Relaxed structures from a DFT study of a Si dangling bond (backed by three O) near the interface of SiO2 on Si(001) (model 2)

They can include metastable forms and reference structures, such as a clean host or a free molecule. Learned potentials proposed many of the starting structures, and made any amorphous part.

A periodic cell (H11O168Si334, net moment 1 μB), relaxed in HSE06:
513
Lattice="12.1738 12.1738 0 -12.1738 12.1738 0 0.0833 -0.0539 29.9199" pbc="T T T"
H -0.075 8.159 0.072
H -0.075 20.333 0.072
Si -3.127 6.94 0.231
Si -3.127 19.115 0.231
Si -5.144 10.743 0.553
Si 7.029 10.743 0.553
Si 4.106 5.251 0.685
O -4.338 7.922 0.692
O 7.836 7.923 0.692
Si 4.106 17.425 0.685
Si -11.243 12.576 0.839
Si 0.931 12.576 0.838
O -3.577 5.568 0.955
O -3.577 17.742 0.955
Si -2.122 3.006 1.113
O 3.89 6.799 1.089
Si -1.029 7.746 1.113
Si -2.123 15.18 1.109
O 3.89 18.973 1.09
Si -1.03 19.92 1.113
Si 0.011 4.096 1.239
O -10.13 11.425 1.172
O 2.044 11.425 1.171
H -8.646 13.396 1.168
H 3.527 13.396 1.168
Si -7.26 13.926 1.245
Si 4.914 13.926 1.245
Si 0.011 16.269 1.237
Si -1.263 11.635 1.284
Si 10.91 11.636 1.286
O 2.986 9.098 1.908
O 2.986 21.271 1.908
Si -4.863 8.842 1.961
Si 7.311 8.843 1.961
Si -6.02 12.22 2.228
Si 6.154 12.221 2.229
Si 1.128 2.334 2.309
Si -3.44 4.588 2.258
Si 1.128 14.508 2.308
Si -3.44 16.761 2.256
Si 3.544 7.652 2.435
Si -7.433 15.929 2.382
Si 4.74 15.93 2.382
Si 3.543 19.825 2.436
Si -0.129 6.065 2.484
Si -1.182 9.647 2.486
Si -9.66 10.56 2.474
Si 2.514 10.561 2.474
Si -2.252 13.32 2.499
Si 9.922 13.32 2.501
Si -0.129 18.238 2.483
Si -1.182 21.82 2.486
Si -6.586 8.005 3.527
Si 5.588 8.005 3.527
Si -3.145 9.187 3.636
Si 9.029 9.187 3.636
Si -7.817 11.493 3.626
Si 4.357 11.494 3.626
Si -5.437 16.442 3.551
Si 6.736 16.443 3.552
Si 2.957 3.002 3.686
Si 1.792 6.674 3.715
Si -4.242 12.831 3.651
Si 7.932 12.831 3.652
Si 2.956 15.176 3.686
Si 1.792 18.847 3.715
Si -1.903 5.457 3.842
Si 0.636 10.217 3.842
Si -1.903 17.63 3.841
Si 0.636 22.391 3.843
Si -0.526 1.812 3.888
Si -0.527 13.986 3.886
Si -6.044 6.124 4.907
Si 6.13 6.124 4.906
Si -7.235 9.716 5.031
Si 4.939 9.716 5.031
Si -3.682 10.992 5.03
Si 8.492 10.992 5.031
Si -8.495 13.336 4.98
Si 3.679 13.337 4.98
Si -4.866 14.648 5.001
Si 7.308 14.648 5.002
Si 2.39 4.834 5.056
Si -2.539 7.351 5.057
Si 0.047 12.104 5.136
Si 2.39 17.008 5.056
Si -2.538 19.524 5.056
Si 0.048 24.277 5.137
Si -1.202 3.653 5.17
Si 1.222 8.425 5.179
Si -1.202 15.826 5.17
Si 1.222 20.598 5.179
Si 4.29 5.476 6.311
Si 4.29 17.65 6.311
Si -4.32 6.701 6.413
Si -0.675 7.884 6.44
Si -9.07 9.091 6.411
Si 3.104 9.092 6.411
Si -5.469 10.359 6.415
Si 6.704 10.359 6.415
Si -1.838 11.536 6.41
Si 10.337 11.536 6.411
Si -10.278 12.735 6.42
Si 1.895 12.735 6.42
Si -6.687 14.001 6.356
Si 5.486 14.001 6.356
Si -3.063 15.204 6.433
Si 9.111 15.204 6.433
Si -4.32 18.875 6.413
Si -0.675 20.058 6.44
Si 0.619 4.268 6.493
Si 0.618 16.442 6.492
Si 3.681 7.268 7.747
Si -6.079 12.185 7.743
Si 6.095 12.185 7.743
Si -7.292 15.831 7.718
Si 4.882 15.831 7.718
Si 3.68 19.441 7.747
Si 1.253 2.395 7.772
Si -3.673 4.87 7.768
Si -0.031 6.087 7.821
Si -4.896 8.528 7.773
Si 7.278 8.528 7.773
Si -1.236 9.726 7.785
Si -9.691 10.918 7.776
Si 2.483 10.918 7.776
Si -2.434 13.364 7.764
Si 9.74 13.364 7.764
Si 1.252 14.569 7.772
Si -3.673 17.044 7.768
Si -0.032 18.26 7.821
Si -1.236 21.899 7.785
Si -0.587 1.775 9.116
Si 3.069 3.035 9.115
Si 1.834 6.713 9.12
Si -6.71 7.914 9.133
Si 5.463 7.914 9.133
Si -3.066 9.117 9.125
Si 9.108 9.116 9.125
Si 0.622 10.33 9.113
Si -7.882 11.57 9.12
Si 4.292 11.57 9.12
Si -4.252 12.755 9.111
Si 7.922 12.755 9.111
Si -0.588 13.948 9.116
Si 3.069 15.209 9.115
Si -5.486 16.42 9.125
Si 6.687 16.42 9.125
Si 1.834 18.887 9.12
Si 0.622 22.504 9.114
Si -1.855 5.458 9.155
Si -1.855 17.632 9.155
Si -1.228 3.595 10.458
Si 2.444 4.872 10.451
Si -6.074 6.097 10.472
Si 6.1 6.096 10.472
Si -2.447 7.314 10.487
Si 1.227 8.534 10.502
Si -7.304 9.755 10.486
Si 4.871 9.755 10.486
Si -3.647 10.943 10.486
Si 8.528 10.943 10.487
Si 0.021 12.131 10.505
Si -8.505 13.375 10.49
Si 3.669 13.375 10.489
Si -4.885 14.56 10.461
Si 7.29 14.56 10.461
Si -1.228 15.769 10.457
Si 2.443 17.046 10.451
Si -2.447 19.488 10.487
Si 1.227 20.707 10.502
Si 0.022 24.305 10.506
Si 0.603 4.248 11.778
Si 4.275 5.479 11.809
Si -4.263 6.727 11.846
Si -0.628 7.937 11.846
Si -5.478 10.367 11.834
Si 6.696 10.367 11.834
Si -3.055 15.129 11.804
Si 9.119 15.129 11.804
Si 0.602 16.421 11.778
Si 4.275 17.654 11.809
Si -4.263 18.901 11.846
Si -0.628 20.111 11.846
Si -9.129 9.187 11.859
Si 3.045 9.186 11.859
Si -1.809 11.499 11.863
Si 10.365 11.499 11.863
Si -10.314 12.737 11.868
Si 1.86 12.737 11.866
Si -6.687 13.961 11.861
Si 5.487 13.961 11.86
Si 1.249 2.44 13.126
Si -3.671 4.818 13.077
Si -0.05 6.067 13.116
Si 3.69 7.335 13.127
Si 1.248 14.613 13.125
Si -3.671 16.991 13.078
Si -0.05 18.24 13.116
Si 3.689 19.509 13.128
Si -4.823 8.601 13.206
Si 7.352 8.6 13.206
Si -2.462 13.304 13.198
Si 9.712 13.305 13.199
Si -7.268 15.828 13.163
Si 4.906 15.828 13.162
Si -1.191 9.72 13.313
Si -9.742 10.943 13.339
Si 2.432 10.943 13.338
Si -6.14 12.123 13.256
Si 6.034 12.123 13.255
Si -1.19 21.894 13.313
Si -0.575 1.793 14.434
Si -1.901 5.417 14.446
Si 1.802 6.738 14.359
Si -0.575 13.963 14.432
Si -1.901 17.591 14.446
Si 1.802 18.912 14.359
Si 3.082 3.036 14.48
Si -6.655 7.959 14.495
Si 5.519 7.959 14.494
Si 3.083 15.209 14.478
Si -5.428 16.432 14.514
Si 6.745 16.433 14.512
Si -4.3 12.685 14.585
Si 7.873 12.686 14.584
Si -3.039 9.165 14.687
Si 9.135 9.165 14.687
Si -7.907 11.497 14.74
Si 4.267 11.496 14.738
Si 0.603 10.345 14.754
Si 0.603 22.519 14.755
Si 2.544 4.982 15.665
Si 2.546 17.155 15.662
Si -1.202 3.594 15.762
Si -5.815 6.2 15.788
Si -2.772 7.108 15.84
Si -4.772 14.607 15.838
Si 7.401 14.608 15.836
Si -1.202 15.765 15.758
Si -5.814 18.374 15.788
Si -2.771 19.282 15.841
Si -8.51 13.458 15.942
Si 3.663 13.457 15.94
Si -0.021 0.146 15.999
Si 1.16 8.344 15.953
Si -0.021 12.319 15.999
Si 1.16 20.517 15.955
Si -7.314 9.564 16.102
Si 4.861 9.564 16.1
Si -3.686 10.98 16.143
Si 8.489 10.981 16.141
O -4.302 6.652 16.405
O -4.302 18.826 16.405
Si 0.611 4.488 16.924
Si 0.614 16.656 16.919
Si 4.229 6.033 16.992
Si 4.229 18.205 16.992
Si -0.692 7.287 17.099
Si -0.691 19.455 17.1
Si -2.067 12.443 17.227
Si 10.106 12.445 17.224
Si -6.612 14.159 17.178
Si 5.56 14.159 17.175
Si -2.821 14.769 17.167
Si 9.35 14.769 17.167
Si 3.211 8.213 17.266
Si -10.383 13.101 17.326
Si 1.792 13.098 17.325
Si 3.211 20.386 17.268
Si -5.429 9.963 17.531
Si 6.745 9.963 17.529
O -0.059 5.853 17.565
O -0.057 18.02 17.559
O -6.856 15.515 18.039
O 5.315 15.513 18.039
H -10.014 11.979 18.224
H 2.16 11.975 18.222
O -6.173 13.025 18.245
O 6.002 13.023 18.239
Si 1.465 3.018 18.49
O -0.85 8.082 18.497
Si 1.463 15.188 18.489
O -0.845 20.235 18.507
O -3.048 3.356 18.628
O -3.042 15.536 18.625
Si 4.277 4.409 18.665
Si 4.274 16.581 18.665
O 2.997 8.495 18.875
O 2.996 20.666 18.877
O 2.9 3.617 18.998
Si -6.157 11.613 19.01
Si 6.017 11.612 19.008
O 2.897 15.789 18.999
O 9.939 10.16 19.146
O -2.251 10.166 19.168
Si -4.891 8.403 19.343
Si 7.284 8.405 19.341
O -3.339 7.859 19.413
Si -1.675 11.658 19.39
Si 10.501 11.655 19.383
O -3.339 20.035 19.416
O -5.915 7.134 19.492
O 6.261 7.137 19.491
Si -1.925 8.642 19.536
Si -1.921 20.812 19.535
O -7.637 11.369 19.628
O 4.535 11.37 19.623
O 0.499 2.958 19.788
O -0.108 11.695 19.849
O 0.493 15.131 19.784
O -0.107 23.874 19.845
O 4.885 4.943 20.062
O 4.883 17.114 20.062
O -5.097 11.696 20.241
O 7.066 11.703 20.241
Si -3.261 15.385 20.227
Si 8.911 15.377 20.23
Si 2.941 8.312 20.484
O -4.279 14.159 20.487
O 7.905 14.151 20.506
Si 2.94 20.484 20.486
Si 5.388 6.363 20.636
H -5.109 9.222 20.556
H 7.065 9.226 20.553
O 9.648 12.234 20.632
O -2.521 12.258 20.639
Si 5.387 18.534 20.636
O -9.842 12.19 20.799
O 2.332 12.192 20.797
O -1.844 2.885 20.925
O 1.448 7.89 20.935
O -1.847 15.063 20.928
O 1.447 20.065 20.939
O -3.916 4.491 20.969
O 4.078 7.259 20.983
O -1.188 8.643 20.961
Si -8.52 11.258 20.97
Si 3.654 11.26 20.967
Si -4.052 12.647 21.024
Si 8.126 12.635 21.013
O -3.915 16.67 20.969
O 4.077 19.43 20.984
O -1.19 20.823 20.962
Si -0.264 2.765 21.186
O -8.935 9.722 21.189
O 3.238 9.725 21.187
Si -11.419 12.11 21.166
Si 0.756 12.111 21.167
Si -0.266 14.94 21.185
Si 0.032 7.901 21.718
Si 0.029 20.077 21.719
O 0.186 1.324 21.754
O -0.455 6.37 21.821
O 0.185 13.499 21.752
O -0.459 18.546 21.821
O -5.855 5.984 21.915
O -5.854 18.162 21.915
O -7.632 11.693 22.237
O 4.542 11.696 22.234
O 0.117 3.852 22.298
O 0.636 10.992 22.296
O 0.118 16.029 22.294
Si -4.824 16.958 22.293
Si 7.35 16.955 22.294
O 0.632 23.164 22.293
H 7.945 12.5 22.46
O -5.583 15.59 22.737
O 6.592 15.587 22.742
Si -0.168 5.282 22.963
Si -0.169 17.457 22.962
O 0.127 8.636 23.166
O 0.123 20.811 23.169
O -3.921 5.214 23.573
Si 0.051 10.207 23.56
O -3.922 17.388 23.573
Si 0.049 22.383 23.56
O 1.145 5.775 23.739
O -7.191 13.735 23.731
O 4.984 13.733 23.733
O 1.143 17.95 23.737
O -1.46 10.734 23.805
O 10.712 10.738 23.808
Si -7.568 12.173 23.77
Si 4.606 12.172 23.769
O -1.364 5.295 24.03
O -1.365 17.469 24.028
Si -6.059 14.814 24.078
Si 6.113 14.815 24.083
O -9.015 11.921 24.444
O 3.159 11.918 24.443
Si -2.757 4.791 24.622
O -6.453 11.388 24.619
O 5.722 11.386 24.615
Si -2.757 16.964 24.622
O -2.629 3.18 24.754
O -3.965 10.626 24.788
O 8.209 10.624 24.792
O -4.841 14.038 24.825
O 7.329 14.043 24.837
O -2.628 15.354 24.754
O 0.977 10.493 24.861
O 0.977 22.67 24.859
O 3.228 5.222 25.033
O 5.603 6.348 24.963
O -5.851 8.872 24.97
O 6.323 8.871 24.971
Si -2.448 11.092 25.033
Si 9.725 11.093 25.037
O 3.226 17.402 25.034
O 5.603 18.523 24.964
O -6.704 15.912 25.059
O 5.463 15.913 25.06
Si 1.645 5.401 25.211
O -2.518 12.709 25.223
O 9.652 12.71 25.226
Si 1.643 17.577 25.21
Si -5.447 10.385 25.358
Si 6.726 10.383 25.359
Si -3.343 14.086 25.447
Si 4.739 5.09 25.498
Si -9.788 10.984 25.498
Si 2.386 10.982 25.499
Si 8.83 14.089 25.453
Si 4.736 17.267 25.499
O 0.972 3.979 25.64
O 0.971 16.155 25.639
Si -6.138 7.594 25.895
Si 6.035 7.593 25.895
O -8.871 9.715 25.901
O 3.304 9.714 25.902
O -2.995 5.468 26.077
O -2.995 17.642 26.077
O 1.268 6.62 26.212
O -1.865 10.191 26.239
O 10.309 10.192 26.242
O 1.264 18.796 26.211
O -9.271 14.619 26.575
O 2.903 14.62 26.571
Si 1.375 2.911 26.795
O -4.818 7.237 26.751
O 7.356 7.235 26.751
Si 1.375 15.085 26.793
O 0.442 1.563 26.855
O -7.34 7.899 26.928
O 4.834 7.898 26.93
O -10.042 11.76 26.888
O 2.132 11.761 26.887
O 0.443 13.737 26.853
O -5.515 10.544 26.986
O 6.657 10.544 26.987
O -3.41 14.379 27.032
O 8.769 14.384 27.037
O 4.737 5.139 27.113
O 4.735 17.315 27.114
H -8.557 14.81 27.188
H 3.618 14.81 27.184
Si -3.912 6.018 27.291
Si -8.453 8.994 27.295
Si 3.721 8.993 27.297
Si -3.912 18.191 27.292
O -0.161 8.507 27.51
O -0.161 20.681 27.513
Si 1.082 7.432 27.6
Si -1.05 9.878 27.586
Si 1.081 19.606 27.6
Si -1.05 22.053 27.589
Si -11.278 12.405 27.692
Si 0.896 12.405 27.691
O -4.875 16.973 27.775
O 7.297 16.974 27.774
O 2.416 8.294 27.939
O -0.171 11.21 27.87
O 2.416 20.469 27.938
O -0.171 23.384 27.874
O -6.755 15.078 28.101
O 5.418 15.079 28.1
O 1.158 3.695 28.173
O 1.16 15.869 28.172
Si -6.41 16.668 28.16
Si 5.763 16.669 28.16
O -7.753 10.035 28.332
O 4.42 10.034 28.334
O -6.69 12.454 28.292
O 5.483 12.454 28.292
Si -6.346 10.858 28.369
Si 5.827 10.859 28.37
O -3.045 6.58 28.544
O -2.884 12.328 28.53
O 9.288 12.329 28.532
O -3.044 18.754 28.543
Si -3.307 13.888 28.551
Si 8.867 13.89 28.555
O 0.908 6.282 28.744
O 0.909 18.455 28.744
O -2.17 9.79 28.775
O -2.171 21.964 28.777
Si -6.324 13.834 29.059
Si 5.849 13.835 29.059
O -10.903 12.903 29.19
O 1.27 12.902 29.188
Si 1.3 4.797 29.321
O -4.731 13.975 29.301
O 7.441 13.976 29.302
Si 1.301 16.97 29.32
O -2.323 2.652 29.427
O -2.323 14.826 29.422
Si -2.779 11.09 29.606
Si 9.394 11.091 29.608
O -6.701 17.29 29.612
O 5.473 17.29 29.613
O 2.86 4.744 29.799
O 2.86 16.917 29.8
